Relaxed structures from a DFT study of CO2 adsorbed on Al/Ni-terminated NiAl(110) precovered with 8.5 CO per nm²

They can include metastable forms and reference structures, such as a clean host or a free molecule. Learned potentials proposed many of the starting structures, and made any amorphous part.

A slab (Al32C9Ni32O10), relaxed in rev-vdW-DF2 with the first 32 atoms held:
83
Lattice="9.9787 0 0 -3.3262 9.408 0 0 0 25" pbc="T T F"
Ni 0 0 6
Al 2.495 0 6
Ni 4.989 0 6
Al 7.484 0 6
Al -0.832 2.352 6
Ni 1.663 2.352 6
Al 4.158 2.352 6
Ni 6.652 2.352 6
Ni -1.663 4.704 6
Al 0.832 4.704 6
Ni 3.326 4.704 6
Al 5.821 4.704 6
Al -2.495 7.056 6
Ni 0 7.056 6
Al 2.495 7.056 6
Ni 4.989 7.056 6
Al 0.832 1.176 8.037
Ni 3.326 1.176 8.037
Al 5.821 1.176 8.037
Ni 8.316 1.176 8.037
Ni 0 3.528 8.037
Al 2.495 3.528 8.037
Ni 4.989 3.528 8.037
Al 7.484 3.528 8.037
Al -0.832 5.88 8.037
Ni 1.663 5.88 8.037
Al 4.158 5.88 8.037
Ni 6.653 5.88 8.037
Ni -1.663 8.232 8.037
Al 0.832 8.232 8.037
Ni 3.326 8.232 8.037
Al 5.821 8.232 8.037
Ni 0 0 10.024
Ni -1.663 4.704 9.999
Ni 3.327 4.704 10.024
Ni 4.989 0 10.063
Al 7.483 0.014 10.077
Ni 1.673 2.345 10.082
Al -0.821 2.357 10.091
Al 4.171 2.355 10.077
Ni 6.673 2.381 10.088
Al 0.831 4.692 10.091
Al 5.822 4.716 10.091
Ni -0.02 7.027 10.088
Al 2.482 7.052 10.077
Ni 4.98 7.063 10.082
Al 7.473 7.051 10.091
Al -0.83 9.394 10.077
Al 5.822 1.177 12.05
Al 0.831 8.23 12.049
Al 0.837 1.121 12.052
Al 2.548 3.541 12.051
Al 7.528 3.59 12.082
Al -0.875 5.817 12.081
Al 4.106 5.867 12.051
Al 5.816 8.286 12.051
Ni 3.331 1.172 12.19
Ni 8.292 1.228 12.222
Ni 0.089 3.465 12.233
Ni 5.046 3.523 12.222
Ni 1.607 5.884 12.222
Ni 6.564 5.943 12.233
Ni -1.639 8.18 12.223
Ni 3.322 8.235 12.19
C 3.317 1.18 13.96
C 8.171 1.344 13.986
C 0.447 3.212 13.95
C 5.196 3.446 13.986
C 1.448 5.964 13.983
C 6.206 6.196 13.951
C -1.51 8.056 13.984
C 3.333 8.224 13.96
O 3.311 1.181 15.115
O 8.1 1.426 15.135
O 0.699 3.036 15.066
O 5.298 3.406 15.135
O 1.335 6.005 15.133
O 5.956 6.375 15.066
O -1.432 7.963 15.133
O 3.337 8.22 15.114
O -1.63 4.753 15.657
C -1.331 5.103 16.735
O -1.034 5.452 17.807

A slab (Al32C9Ni32O10), relaxed in rev-vdW-DF2 with the first 32 atoms held:
83
Lattice="9.9787 0 0 -3.3262 9.408 0 0 0 25" pbc="T T F"
Ni 0 0 6
Al 2.495 0 6
Ni 4.989 0 6
Al 7.484 0 6
Al -0.832 2.352 6
Ni 1.663 2.352 6
Al 4.158 2.352 6
Ni 6.652 2.352 6
Ni -1.663 4.704 6
Al 0.832 4.704 6
Ni 3.326 4.704 6
Al 5.821 4.704 6
Al -2.495 7.056 6
Ni 0 7.056 6
Al 2.495 7.056 6
Ni 4.989 7.056 6
Al 0.832 1.176 8.037
Ni 3.326 1.176 8.037
Al 5.821 1.176 8.037
Ni 8.316 1.176 8.037
Ni 0 3.528 8.037
Al 2.495 3.528 8.037
Ni 4.989 3.528 8.037
Al 7.484 3.528 8.037
Al -0.832 5.88 8.037
Ni 1.663 5.88 8.037
Al 4.158 5.88 8.037
Ni 6.653 5.88 8.037
Ni -1.663 8.232 8.037
Al 0.832 8.232 8.037
Ni 3.326 8.232 8.037
Al 5.821 8.232 8.037
Ni 0 0 9.999
Ni 4.989 0 10.025
Ni -1.663 4.704 10.024
Al 7.485 0.012 10.091
Ni 1.643 2.322 10.088
Al 4.145 2.348 10.077
Al 9.137 2.347 10.091
Ni 6.643 2.359 10.082
Al 0.833 4.69 10.077
Ni 3.326 4.704 10.063
Al 5.82 4.718 10.077
Ni 0.01 7.049 10.082
Al -2.484 7.061 10.091
Al 2.508 7.059 10.077
Ni 5.01 7.085 10.088
Al -0.832 9.396 10.091
Al 2.494 3.526 12.05
Al 4.159 5.881 12.049
Al 0.788 1.113 12.082
Al 5.769 1.163 12.051
Al 7.479 3.581 12.052
Al -0.826 5.825 12.051
Al 0.884 8.245 12.051
Al 5.865 8.294 12.081
Ni 3.27 1.18 12.222
Ni 8.228 1.238 12.234
Ni 0.024 3.476 12.222
Ni 4.985 3.531 12.19
Ni 1.668 5.876 12.189
Ni 6.629 5.931 12.223
Ni -1.575 8.169 12.234
Ni 3.382 8.227 12.222
C 3.12 1.254 13.986
C 7.872 1.492 13.951
C 0.148 3.358 13.986
C 4.998 3.522 13.96
C 1.656 5.886 13.96
C 6.5 6.051 13.984
C -1.218 7.915 13.951
C 3.537 8.149 13.983
O 3.018 1.292 15.135
O 7.622 1.668 15.067
O 0.222 3.274 15.135
O 5.003 3.518 15.115
O 1.652 5.891 15.114
O 6.422 6.141 15.133
O -0.968 7.735 15.066
O 3.647 8.108 15.133
O 6.598 9.327 15.673
C 6.301 8.927 16.734
O 6.006 8.529 17.79

A slab (Al32C9Ni32O10), relaxed in rev-vdW-DF2 with the first 32 atoms held:
83
Lattice="9.9787 0 0 -3.3262 9.408 0 0 0 25" pbc="T T F"
Ni 0 0 6
Al 2.495 0 6
Ni 4.989 0 6
Al 7.484 0 6
Al -0.832 2.352 6
Ni 1.663 2.352 6
Al 4.158 2.352 6
Ni 6.652 2.352 6
Ni -1.663 4.704 6
Al 0.832 4.704 6
Ni 3.326 4.704 6
Al 5.821 4.704 6
Al -2.495 7.056 6
Ni 0 7.056 6
Al 2.495 7.056 6
Ni 4.989 7.056 6
Al 0.832 1.176 8.037
Ni 3.326 1.176 8.037
Al 5.821 1.176 8.037
Ni 8.316 1.176 8.037
Ni 0 3.528 8.037
Al 2.495 3.528 8.037
Ni 4.989 3.528 8.037
Al 7.484 3.528 8.037
Al -0.832 5.88 8.037
Ni 1.663 5.88 8.037
Al 4.158 5.88 8.037
Ni 6.653 5.88 8.037
Ni -1.663 8.232 8.037
Al 0.832 8.232 8.037
Ni 3.326 8.232 8.037
Al 5.821 8.232 8.037
Ni 0 0 9.998
Ni 4.989 0 10.024
Ni -1.663 4.704 10.024
Al 7.485 0.012 10.091
Ni 1.642 2.322 10.088
Al 4.144 2.348 10.077
Al 9.136 2.347 10.091
Ni 6.643 2.359 10.082
Al 0.833 4.69 10.077
Ni 3.326 4.704 10.064
Al 5.82 4.718 10.077
Ni 0.01 7.049 10.082
Al -2.484 7.061 10.091
Al 2.508 7.06 10.077
Ni 5.01 7.086 10.088
Al -0.832 9.396 10.091
Al 2.493 3.526 12.05
Al 4.159 5.882 12.049
Al 0.788 1.114 12.082
Al 5.768 1.163 12.051
Al 7.479 3.583 12.052
Al -0.826 5.826 12.051
Al 0.885 8.245 12.052
Al 5.866 8.295 12.081
Ni 3.269 1.181 12.222
Ni 8.226 1.24 12.233
Ni 0.023 3.476 12.222
Ni 4.984 3.532 12.189
Ni 1.669 5.876 12.189
Ni 6.629 5.933 12.223
Ni -1.573 8.169 12.233
Ni 3.383 8.228 12.223
C 7.866 1.494 13.95
C -1.213 7.914 13.95
C 3.121 1.256 13.986
C 0.144 3.361 13.986
C 4.996 3.526 13.96
C 1.66 5.886 13.96
C 6.5 6.057 13.984
C 3.544 8.148 13.984
O 3.019 1.295 15.136
O 7.614 1.67 15.065
O 0.214 3.279 15.136
O 5 3.526 15.114
O 1.658 5.89 15.114
O 6.422 6.151 15.133
O -0.963 7.734 15.065
O 3.658 8.106 15.133
O 6.62 9.362 15.643
C 6.361 8.999 16.727
O 6.103 8.639 17.805

A slab (Al32C9Ni32O10), relaxed in rev-vdW-DF2 with the first 32 atoms held:
83
Lattice="9.9787 0 0 -3.3262 9.408 0 0 0 25" pbc="T T F"
Ni 0 0 6
Al 2.495 0 6
Ni 4.989 0 6
Al 7.484 0 6
Al -0.832 2.352 6
Ni 1.663 2.352 6
Al 4.158 2.352 6
Ni 6.652 2.352 6
Ni -1.663 4.704 6
Al 0.832 4.704 6
Ni 3.326 4.704 6
Al 5.821 4.704 6
Al -2.495 7.056 6
Ni 0 7.056 6
Al 2.495 7.056 6
Ni 4.989 7.056 6
Al 0.832 1.176 8.037
Ni 3.326 1.176 8.037
Al 5.821 1.176 8.037
Ni 8.316 1.176 8.037
Ni 0 3.528 8.037
Al 2.495 3.528 8.037
Ni 4.989 3.528 8.037
Al 7.484 3.528 8.037
Al -0.832 5.88 8.037
Ni 1.663 5.88 8.037
Al 4.158 5.88 8.037
Ni 6.653 5.88 8.037
Ni -1.663 8.232 8.037
Al 0.832 8.232 8.037
Ni 3.326 8.232 8.037
Al 5.821 8.232 8.037
Ni 0 0 9.999
Ni 4.989 0 10.024
Ni -1.663 4.704 10.025
Al 7.485 0.011 10.091
Ni 1.643 2.322 10.088
Al 4.145 2.348 10.077
Al 9.137 2.347 10.091
Ni 6.643 2.358 10.082
Al 0.833 4.69 10.077
Ni 3.327 4.704 10.063
Al 5.82 4.717 10.077
Ni 0.011 7.049 10.082
Al -2.483 7.061 10.091
Al 2.509 7.059 10.077
Ni 5.011 7.085 10.088
Al -0.832 9.396 10.091
Al 2.494 3.526 12.05
Al 4.161 5.881 12.049
Al 0.789 1.113 12.082
Al 5.769 1.162 12.052
Al 7.48 3.581 12.051
Al -0.825 5.825 12.051
Al 0.886 8.245 12.052
Al 5.867 8.294 12.081
Ni 3.27 1.18 12.222
Ni 8.228 1.238 12.233
Ni 0.024 3.475 12.222
Ni 4.985 3.53 12.189
Ni 1.67 5.876 12.189
Ni 6.631 5.931 12.222
Ni -1.572 8.168 12.233
Ni 3.385 8.226 12.224
C -1.212 7.914 13.949
C 3.12 1.256 13.986
C 7.869 1.491 13.95
C 0.145 3.361 13.986
C 4.999 3.524 13.96
C 1.659 5.886 13.96
C 6.505 6.053 13.983
C 3.546 8.145 13.985
O 3.017 1.296 15.136
O 7.616 1.667 15.065
O 0.216 3.279 15.135
O 5.004 3.523 15.114
O 1.656 5.891 15.114
O 6.43 6.145 15.133
O -0.963 7.736 15.065
O 3.661 8.101 15.134
O 6.617 9.357 15.64
C 6.411 8.954 16.721
O 6.207 8.552 17.796

A slab (Al32C9Ni32O10), relaxed in rev-vdW-DF2 with the first 32 atoms held:
83
Lattice="9.9787 0 0 -3.3262 9.408 0 0 0 25" pbc="T T F"
Ni 0 0 6
Al 2.495 0 6
Ni 4.989 0 6
Al 7.484 0 6
Al -0.832 2.352 6
Ni 1.663 2.352 6
Al 4.158 2.352 6
Ni 6.652 2.352 6
Ni -1.663 4.704 6
Al 0.832 4.704 6
Ni 3.326 4.704 6
Al 5.821 4.704 6
Al -2.495 7.056 6
Ni 0 7.056 6
Al 2.495 7.056 6
Ni 4.989 7.056 6
Al 0.832 1.176 8.037
Ni 3.326 1.176 8.037
Al 5.821 1.176 8.037
Ni 8.316 1.176 8.037
Ni 0 3.528 8.037
Al 2.495 3.528 8.037
Ni 4.989 3.528 8.037
Al 7.484 3.528 8.037
Al -0.832 5.88 8.037
Ni 1.663 5.88 8.037
Al 4.158 5.88 8.037
Ni 6.653 5.88 8.037
Ni -1.663 8.232 8.037
Al 0.832 8.232 8.037
Ni 3.326 8.232 8.037
Al 5.821 8.232 8.037
Ni 0 0 9.999
Ni 4.989 0 10.025
Ni -1.663 4.704 10.024
Al 7.484 0.013 10.091
Ni 1.642 2.323 10.088
Al 4.144 2.349 10.077
Al 9.136 2.348 10.091
Ni 6.642 2.36 10.082
Al 0.832 4.69 10.077
Ni 3.326 4.704 10.063
Al 5.819 4.718 10.077
Ni 0.009 7.049 10.082
Al -2.484 7.061 10.091
Al 2.507 7.06 10.077
Ni 5.01 7.086 10.088
Al -0.833 9.396 10.091
Al 2.492 3.527 12.049
Al 4.158 5.883 12.049
Al 0.786 1.115 12.082
Al 5.767 1.164 12.051
Al 7.478 3.583 12.052
Al -0.828 5.827 12.052
Al 0.883 8.246 12.052
Al 5.864 8.296 12.081
Ni 3.268 1.182 12.222
Ni 8.225 1.24 12.234
Ni 0.022 3.477 12.222
Ni 4.983 3.533 12.189
Ni 1.667 5.877 12.19
Ni 6.628 5.933 12.223
Ni -1.576 8.17 12.234
Ni 3.381 8.229 12.223
C 3.118 1.257 13.986
C 7.866 1.494 13.95
C 0.143 3.36 13.986
C 4.994 3.527 13.96
C 1.656 5.887 13.96
C 6.499 6.055 13.984
C -1.22 7.918 13.952
C 3.537 8.149 13.983
O 3.016 1.296 15.136
O 7.613 1.67 15.065
O 0.215 3.276 15.135
O 4.997 3.526 15.114
O 1.653 5.89 15.115
O 6.421 6.147 15.134
O -0.971 7.739 15.067
O 3.648 8.107 15.133
O 6.602 9.343 15.672
C 6.311 8.969 16.744
O 6.022 8.599 17.81
